Relaxed structures from a DFT study of Al(CH3CH(CH2)CH3)(EtCp) adsorbed on Al-terminated RuAl(100)

They can include metastable forms and reference structures, such as a clean host or a free molecule. Learned potentials proposed many of the starting structures, and made any amorphous part.

A slab (Al73C11H18Ru54), relaxed in rev-vdW-DF2 with the first 72 atoms held:
156
Lattice="12.6974 0 0 0 12.6974 0 0 0 27.5" pbc="T T F"
Al 0 0 6
Al 4.233 0 6
Al 8.465 0 6
Al 2.116 2.116 6
Al 6.349 2.116 6
Al 10.581 2.116 6
Al 0 4.233 6
Al 4.233 4.233 6
Al 8.465 4.233 6
Al 2.116 6.349 6
Al 6.349 6.349 6
Al 10.581 6.349 6
Al 0 8.465 6
Al 4.233 8.465 6
Al 8.465 8.465 6
Al 2.116 10.581 6
Al 6.349 10.581 6
Al 10.581 10.581 6
Ru 2.116 0 7.496
Ru 6.349 0 7.496
Ru 10.581 0 7.496
Ru 0 2.116 7.496
Ru 4.233 2.116 7.496
Ru 8.465 2.116 7.496
Ru 2.116 4.233 7.496
Ru 6.349 4.233 7.496
Ru 10.581 4.233 7.496
Ru 0 6.349 7.496
Ru 4.233 6.349 7.496
Ru 8.465 6.349 7.496
Ru 2.116 8.465 7.496
Ru 6.349 8.465 7.496
Ru 10.581 8.465 7.496
Ru 0 10.581 7.496
Ru 4.233 10.581 7.496
Ru 8.465 10.581 7.496
Al 0 0 8.993
Al 4.233 0 8.993
Al 8.465 0 8.993
Al 2.116 2.116 8.993
Al 6.349 2.116 8.993
Al 10.581 2.116 8.993
Al 0 4.233 8.993
Al 4.233 4.233 8.993
Al 8.465 4.233 8.993
Al 2.116 6.349 8.993
Al 6.349 6.349 8.993
Al 10.581 6.349 8.993
Al 0 8.465 8.993
Al 4.233 8.465 8.993
Al 8.465 8.465 8.993
Al 2.116 10.581 8.993
Al 6.349 10.581 8.993
Al 10.581 10.581 8.993
Ru 2.116 0 10.489
Ru 6.349 0 10.489
Ru 10.581 0 10.489
Ru 0 2.116 10.489
Ru 4.233 2.116 10.489
Ru 8.465 2.116 10.489
Ru 2.116 4.233 10.489
Ru 6.349 4.233 10.489
Ru 10.581 4.233 10.489
Ru 0 6.349 10.489
Ru 4.233 6.349 10.489
Ru 8.465 6.349 10.489
Ru 2.116 8.465 10.489
Ru 6.349 8.465 10.489
Ru 10.581 8.465 10.489
Ru 0 10.581 10.489
Ru 4.233 10.581 10.489
Ru 8.465 10.581 10.489
Al 8.466 0.006 11.944
Al 2.115 6.34 11.94
Al 4.239 8.466 11.943
Al 6.349 10.576 11.945
Al 4.205 0.007 11.976
Al 2.134 2.088 11.991
Al 6.346 2.121 11.963
Al 10.573 2.12 11.967
Al 4.233 4.225 11.956
Al 8.465 4.227 11.957
Al 12.693 4.244 11.955
Al 6.35 6.348 11.95
Al 10.583 6.347 11.957
Al 8.466 8.464 11.951
Al 12.689 8.474 11.957
Al 2.111 10.609 11.971
Al 10.587 10.576 11.955
Al 0.029 12.686 11.992
Ru 0.012 2.118 13.444
Ru 6.369 -0.001 13.494
Ru 10.574 0.01 13.489
Ru 2.105 4.237 13.509
Ru 6.35 4.234 13.524
Ru 10.588 4.215 13.52
Ru 0.001 6.343 13.537
Ru 8.462 6.35 13.522
Ru 4.237 6.351 13.518
Ru 2.118 8.442 13.482
Ru 6.351 8.464 13.526
Ru 10.577 8.466 13.53
Ru 4.235 10.581 13.509
Ru 8.459 10.579 13.523
Ru 12.696 10.606 13.545
Ru 4.208 2.117 13.552
Ru 8.487 2.116 13.56
Ru 2.091 0.019 13.879
Al 6.349 2.118 14.765
Al 4.225 4.236 14.769
Al 8.482 4.232 14.773
Al 12.682 4.197 14.829
Al 2.12 6.342 14.755
Al 6.349 6.346 14.775
Al 10.582 6.328 14.761
Al 0.001 8.471 14.758
Al 4.233 8.464 14.763
Al 8.466 8.464 14.776
Al 2.121 10.459 14.768
Al 6.343 10.58 14.772
Al 10.578 10.601 14.768
Al 4.343 12.693 14.786
Al 8.485 12.695 14.765
Al 10.641 2.112 14.932
Al 12.499 0.089 14.951
Al 2.045 2.291 14.97
Al 1.887 0.147 16.38
C 11.437 1.922 16.885
C 0.011 1.007 17.006
H 2.517 9.954 17.037
C 1.228 2.045 17.083
H 2.171 4.827 17.149
C 11.905 3.26 17.252
C 0.576 3.389 17.28
H 0.022 6.191 17.406
H 10.601 1.564 17.508
H 11.218 4.081 17.471
H 0.198 10.629 17.699
H 12.63 0.429 17.945
C 1.368 4.531 17.855
H 3.759 12.057 17.922
H 1.882 1.877 17.963
C 2.35 10.41 18.047
C 2.66 11.915 17.963
C 0.556 5.756 18.267
H 0.661 9.076 18.431
C 0.888 10.154 18.415
H 1.91 4.135 18.737
H 1.216 6.535 18.676
H 4.347 9.802 18.684
H 2.331 12.407 18.899
H 12.51 5.504 19.038
H 3.083 8.587 19.013
C 3.298 9.668 18.991
H 0.669 10.56 19.416
H 3.195 10.056 20.018

A slab (Al73C11H18Ru54), relaxed in rev-vdW-DF2 with the first 72 atoms held:
156
Lattice="12.6974 0 0 0 12.6974 0 0 0 27.5" pbc="T T F"
Al 0 0 6
Al 4.233 0 6
Al 8.465 0 6
Al 2.116 2.116 6
Al 6.349 2.116 6
Al 10.581 2.116 6
Al 0 4.233 6
Al 4.233 4.233 6
Al 8.465 4.233 6
Al 2.116 6.349 6
Al 6.349 6.349 6
Al 10.581 6.349 6
Al 0 8.465 6
Al 4.233 8.465 6
Al 8.465 8.465 6
Al 2.116 10.581 6
Al 6.349 10.581 6
Al 10.581 10.581 6
Ru 2.116 0 7.496
Ru 6.349 0 7.496
Ru 10.581 0 7.496
Ru 0 2.116 7.496
Ru 4.233 2.116 7.496
Ru 8.465 2.116 7.496
Ru 2.116 4.233 7.496
Ru 6.349 4.233 7.496
Ru 10.581 4.233 7.496
Ru 0 6.349 7.496
Ru 4.233 6.349 7.496
Ru 8.465 6.349 7.496
Ru 2.116 8.465 7.496
Ru 6.349 8.465 7.496
Ru 10.581 8.465 7.496
Ru 0 10.581 7.496
Ru 4.233 10.581 7.496
Ru 8.465 10.581 7.496
Al 0 0 8.993
Al 4.233 0 8.993
Al 8.465 0 8.993
Al 2.116 2.116 8.993
Al 6.349 2.116 8.993
Al 10.581 2.116 8.993
Al 0 4.233 8.993
Al 4.233 4.233 8.993
Al 8.465 4.233 8.993
Al 2.116 6.349 8.993
Al 6.349 6.349 8.993
Al 10.581 6.349 8.993
Al 0 8.465 8.993
Al 4.233 8.465 8.993
Al 8.465 8.465 8.993
Al 2.116 10.581 8.993
Al 6.349 10.581 8.993
Al 10.581 10.581 8.993
Ru 2.116 0 10.489
Ru 6.349 0 10.489
Ru 10.581 0 10.489
Ru 0 2.116 10.489
Ru 4.233 2.116 10.489
Ru 8.465 2.116 10.489
Ru 2.116 4.233 10.489
Ru 6.349 4.233 10.489
Ru 10.581 4.233 10.489
Ru 0 6.349 10.489
Ru 4.233 6.349 10.489
Ru 8.465 6.349 10.489
Ru 2.116 8.465 10.489
Ru 6.349 8.465 10.489
Ru 10.581 8.465 10.489
Ru 0 10.581 10.489
Ru 4.233 10.581 10.489
Ru 8.465 10.581 10.489
Al 4.227 0 11.944
Al 6.354 2.117 11.945
Al 8.464 4.226 11.943
Al 10.588 6.351 11.94
Al 0.005 0 11.957
Al 8.466 -0.001 11.952
Al 2.111 2.119 11.963
Al 10.581 2.115 11.95
Al 0.007 4.231 11.955
Al 4.226 4.261 11.976
Al 2.145 6.331 11.99
Al 6.321 6.354 11.972
Al 4.245 8.435 11.991
Al 8.457 8.473 11.958
Al 12.685 8.47 11.954
Al 2.113 10.591 11.966
Al 6.354 10.576 11.955
Al 10.583 10.579 11.957
Ru 2.116 8.454 13.441
Ru 6.351 0.006 13.523
Ru 10.58 0.002 13.523
Ru 4.234 2.097 13.495
Ru 8.466 2.115 13.525
Ru 12.695 2.115 13.524
Ru 6.349 4.231 13.51
Ru 10.579 4.228 13.519
Ru 8.487 6.348 13.484
Ru 12.692 6.359 13.503
Ru 6.325 8.467 13.547
Ru 10.589 8.464 13.541
Ru 0.018 10.573 13.519
Ru 4.224 10.589 13.488
Ru 8.464 10.585 13.53
Ru 2.115 4.256 13.551
Ru 2.117 12.677 13.559
Ru 4.212 6.375 13.88
Al 8.466 -0.001 14.776
Al 2.114 2.116 14.765
Al 6.35 2.122 14.772
Al 10.583 2.117 14.775
Al 4.237 4.123 14.786
Al 8.465 4.231 14.763
Al 12.694 4.241 14.768
Al 6.468 6.344 14.77
Al 10.588 6.345 14.756
Al 0.04 8.476 14.83
Al 8.46 8.465 14.761
Al 6.329 10.585 14.768
Al 10.602 10.579 14.764
Al 0.001 12.681 14.771
Al 4.235 12.678 14.765
Al 2.122 10.524 14.925
Al 1.937 6.42 14.964
Al 4.142 8.664 14.951
Al 4.07 6.581 16.382
C 2.307 9.733 16.888
H 6.956 5.957 17.024
C 3.211 8.456 17.01
C 2.167 7.243 17.071
H 12.156 6.235 17.197
C 0.818 7.904 17.222
C 0.965 9.274 17.225
H 0.136 9.959 17.429
H 2.666 10.573 17.503
H 11.422 7.781 17.655
H 6.282 8.282 17.666
C 12.328 7.162 17.776
H 4.867 4.716 17.935
C 5.003 5.816 17.967
C 6.508 6.134 18.036
H 2.321 6.598 17.959
H 3.785 8.526 17.952
C 6.764 7.6 18.386
H 7.843 7.827 18.391
H 7.135 4.147 18.685
H 4.516 6.15 18.904
C 7.265 5.199 18.982
H 8.345 5.422 18.991
C 12.497 6.792 19.258
H 0.665 6.13 19.412
H 6.365 7.83 19.389
H 11.605 6.265 19.627
H 12.646 7.692 19.872
H 6.886 5.309 20.011

A slab (Al73C11H18Ru54), relaxed in rev-vdW-DF2 with the first 72 atoms held:
156
Lattice="12.6974 0 0 0 12.6974 0 0 0 27.5" pbc="T T F"
Al 0 0 6
Al 4.233 0 6
Al 8.465 0 6
Al 2.116 2.116 6
Al 6.349 2.116 6
Al 10.581 2.116 6
Al 0 4.233 6
Al 4.233 4.233 6
Al 8.465 4.233 6
Al 2.116 6.349 6
Al 6.349 6.349 6
Al 10.581 6.349 6
Al 0 8.465 6
Al 4.233 8.465 6
Al 8.465 8.465 6
Al 2.116 10.581 6
Al 6.349 10.581 6
Al 10.581 10.581 6
Ru 2.116 0 7.496
Ru 6.349 0 7.496
Ru 10.581 0 7.496
Ru 0 2.116 7.496
Ru 4.233 2.116 7.496
Ru 8.465 2.116 7.496
Ru 2.116 4.233 7.496
Ru 6.349 4.233 7.496
Ru 10.581 4.233 7.496
Ru 0 6.349 7.496
Ru 4.233 6.349 7.496
Ru 8.465 6.349 7.496
Ru 2.116 8.465 7.496
Ru 6.349 8.465 7.496
Ru 10.581 8.465 7.496
Ru 0 10.581 7.496
Ru 4.233 10.581 7.496
Ru 8.465 10.581 7.496
Al 0 0 8.993
Al 4.233 0 8.993
Al 8.465 0 8.993
Al 2.116 2.116 8.993
Al 6.349 2.116 8.993
Al 10.581 2.116 8.993
Al 0 4.233 8.993
Al 4.233 4.233 8.993
Al 8.465 4.233 8.993
Al 2.116 6.349 8.993
Al 6.349 6.349 8.993
Al 10.581 6.349 8.993
Al 0 8.465 8.993
Al 4.233 8.465 8.993
Al 8.465 8.465 8.993
Al 2.116 10.581 8.993
Al 6.349 10.581 8.993
Al 10.581 10.581 8.993
Ru 2.116 0 10.489
Ru 6.349 0 10.489
Ru 10.581 0 10.489
Ru 0 2.116 10.489
Ru 4.233 2.116 10.489
Ru 8.465 2.116 10.489
Ru 2.116 4.233 10.489
Ru 6.349 4.233 10.489
Ru 10.581 4.233 10.489
Ru 0 6.349 10.489
Ru 4.233 6.349 10.489
Ru 8.465 6.349 10.489
Ru 2.116 8.465 10.489
Ru 6.349 8.465 10.489
Ru 10.581 8.465 10.489
Ru 0 10.581 10.489
Ru 4.233 10.581 10.489
Ru 8.465 10.581 10.489
Al 4.227 -0.001 11.944
Al 6.354 2.116 11.945
Al 8.464 4.226 11.943
Al 10.588 6.351 11.94
Al 0.005 0 11.957
Al 8.466 -0.001 11.952
Al 2.111 2.119 11.963
Al 10.581 2.115 11.95
Al 0.007 4.231 11.955
Al 4.226 4.26 11.976
Al 2.145 6.331 11.99
Al 6.321 6.354 11.972
Al 4.245 8.435 11.991
Al 8.457 8.473 11.958
Al 12.685 8.47 11.955
Al 2.113 10.591 11.966
Al 6.354 10.576 11.955
Al 10.583 10.579 11.958
Ru 2.116 8.454 13.441
Ru 6.351 0.006 13.523
Ru 10.58 0.002 13.523
Ru 4.234 2.097 13.494
Ru 8.466 2.114 13.525
Ru 12.695 2.115 13.523
Ru 6.349 4.231 13.509
Ru 10.579 4.228 13.519
Ru 8.487 6.348 13.484
Ru 12.692 6.359 13.503
Ru 6.325 8.467 13.547
Ru 10.589 8.464 13.541
Ru 0.018 10.573 13.52
Ru 4.224 10.589 13.489
Ru 8.464 10.585 13.53
Ru 2.115 4.256 13.551
Ru 2.117 12.677 13.559
Ru 4.212 6.374 13.881
Al 8.465 -0.001 14.776
Al 2.114 2.116 14.765
Al 6.35 2.122 14.772
Al 10.583 2.116 14.775
Al 4.237 4.122 14.786
Al 8.465 4.231 14.763
Al 12.694 4.241 14.767
Al 6.468 6.343 14.771
Al 10.589 6.345 14.756
Al 0.04 8.476 14.83
Al 8.46 8.464 14.762
Al 6.329 10.585 14.769
Al 10.602 10.579 14.764
Al 0.001 12.681 14.771
Al 4.235 12.678 14.765
Al 2.122 10.523 14.926
Al 1.937 6.42 14.965
Al 4.142 8.662 14.952
Al 4.071 6.579 16.382
C 2.31 9.731 16.889
H 6.943 5.889 17.043
C 3.212 8.453 17.011
C 2.165 7.241 17.07
H 12.148 6.241 17.191
C 0.817 7.905 17.221
C 0.966 9.275 17.226
H 0.139 9.961 17.43
H 2.67 10.571 17.504
H 11.421 7.789 17.659
H 6.319 8.228 17.696
C 12.325 7.165 17.775
H 4.815 4.698 17.937
C 4.98 5.793 17.972
H 2.316 6.595 17.956
H 3.784 8.521 17.954
C 6.491 6.072 18.053
C 6.781 7.53 18.414
H 7.865 7.731 18.425
H 7.061 4.066 18.699
H 4.494 6.139 18.905
C 7.215 5.114 19.002
H 8.3 5.309 19.024
C 12.495 6.787 19.255
H 0.657 6.115 19.402
H 6.383 7.762 19.416
H 11.599 6.266 19.623
H 12.655 7.682 19.873
H 6.828 5.228 20.028

A slab (Al73C11H18Ru54), relaxed in rev-vdW-DF2 with the first 72 atoms held:
156
Lattice="12.6974 0 0 0 12.6974 0 0 0 27.5" pbc="T T F"
Al 0 0 6
Al 4.233 0 6
Al 8.465 0 6
Al 2.116 2.116 6
Al 6.349 2.116 6
Al 10.581 2.116 6
Al 0 4.233 6
Al 4.233 4.233 6
Al 8.465 4.233 6
Al 2.116 6.349 6
Al 6.349 6.349 6
Al 10.581 6.349 6
Al 0 8.465 6
Al 4.233 8.465 6
Al 8.465 8.465 6
Al 2.116 10.581 6
Al 6.349 10.581 6
Al 10.581 10.581 6
Ru 2.116 0 7.496
Ru 6.349 0 7.496
Ru 10.581 0 7.496
Ru 0 2.116 7.496
Ru 4.233 2.116 7.496
Ru 8.465 2.116 7.496
Ru 2.116 4.233 7.496
Ru 6.349 4.233 7.496
Ru 10.581 4.233 7.496
Ru 0 6.349 7.496
Ru 4.233 6.349 7.496
Ru 8.465 6.349 7.496
Ru 2.116 8.465 7.496
Ru 6.349 8.465 7.496
Ru 10.581 8.465 7.496
Ru 0 10.581 7.496
Ru 4.233 10.581 7.496
Ru 8.465 10.581 7.496
Al 0 0 8.993
Al 4.233 0 8.993
Al 8.465 0 8.993
Al 2.116 2.116 8.993
Al 6.349 2.116 8.993
Al 10.581 2.116 8.993
Al 0 4.233 8.993
Al 4.233 4.233 8.993
Al 8.465 4.233 8.993
Al 2.116 6.349 8.993
Al 6.349 6.349 8.993
Al 10.581 6.349 8.993
Al 0 8.465 8.993
Al 4.233 8.465 8.993
Al 8.465 8.465 8.993
Al 2.116 10.581 8.993
Al 6.349 10.581 8.993
Al 10.581 10.581 8.993
Ru 2.116 0 10.489
Ru 6.349 0 10.489
Ru 10.581 0 10.489
Ru 0 2.116 10.489
Ru 4.233 2.116 10.489
Ru 8.465 2.116 10.489
Ru 2.116 4.233 10.489
Ru 6.349 4.233 10.489
Ru 10.581 4.233 10.489
Ru 0 6.349 10.489
Ru 4.233 6.349 10.489
Ru 8.465 6.349 10.489
Ru 2.116 8.465 10.489
Ru 6.349 8.465 10.489
Ru 10.581 8.465 10.489
Ru 0 10.581 10.489
Ru 4.233 10.581 10.489
Ru 8.465 10.581 10.489
Al 2.111 2.115 11.944
Al 6.353 2.114 11.948
Al 4.23 4.232 11.941
Al 2.112 6.353 11.948
Al 6.353 6.351 11.948
Al 10.581 10.594 11.942
Al 4.233 12.694 11.95
Al 0.001 0.001 11.95
Al 8.464 0.001 11.952
Al 10.578 2.152 11.985
Al 8.493 4.229 11.987
Al 12.669 4.233 11.986
Al 10.583 6.315 11.998
Al 0.007 8.457 11.952
Al 4.234 8.466 11.952
Al 8.459 8.46 11.951
Al 2.115 10.58 11.951
Al 6.35 10.579 11.952
Ru 10.58 0 13.509
Ru 4.228 2.112 13.514
Ru 8.47 2.121 13.526
Ru 12.69 2.13 13.514
Ru 2.122 4.234 13.501
Ru 6.329 4.231 13.508
Ru 8.477 6.329 13.512
Ru 12.692 6.326 13.522
Ru 4.233 6.35 13.516
Ru 2.117 8.466 13.522
Ru 6.352 8.465 13.524
Ru 10.583 8.486 13.472
Ru 4.233 10.578 13.531
Ru 8.466 10.582 13.543
Ru 12.695 10.578 13.539
Ru 2.116 12.693 13.517
Ru 6.349 12.69 13.517
Ru 10.592 4.252 13.908
Al 2.109 2.11 14.741
Al 0.003 0.014 14.755
Al 4.231 0.001 14.77
Al 8.464 0.013 14.777
Al 10.589 2.025 14.844
Al 6.339 2.101 14.752
Al 4.223 4.233 14.768
Al 2.114 6.349 14.759
Al 6.355 6.35 14.754
Al -0.001 8.444 14.766
Al 8.473 8.443 14.762
Al 4.234 8.458 14.775
Al 2.116 10.582 14.773
Al 6.346 10.579 14.775
Al 10.582 10.585 14.769
Al 0.139 4.213 14.93
Al 8.308 4.212 14.874
Al 10.596 6.556 14.943
Al 10.324 4.527 16.459
H 7.638 3.563 16.907
H 12.573 0.11 17.062
H 7.368 6.139 17.085
H 1.908 2.803 17.281
C 8.407 4.261 17.306
C 0.867 3.017 17.538
C 0.297 4.297 17.55
H 0.832 5.244 17.466
H 2.259 0.476 17.767
C 7.676 5.469 17.921
C 12.603 2.059 17.973
H 5.73 4.481 17.986
C 0.098 0.578 18.057
H 8.819 3.639 18.129
C 11.628 4.172 18.052
C 11.439 2.755 18.3
H 9.467 6.668 18.277
C 1.497 0.138 18.486
H 1.562 11.739 18.541
H 12.032 0.148 18.727
H 10.538 2.3 18.713
H 11.225 4.927 18.737
C 6.406 5.036 18.658
C 8.585 6.299 18.828
H 5.854 5.904 19.054
H 8.05 7.173 19.23
H 1.752 0.551 19.473
H 6.655 4.376 19.505
H 8.934 5.697 19.684
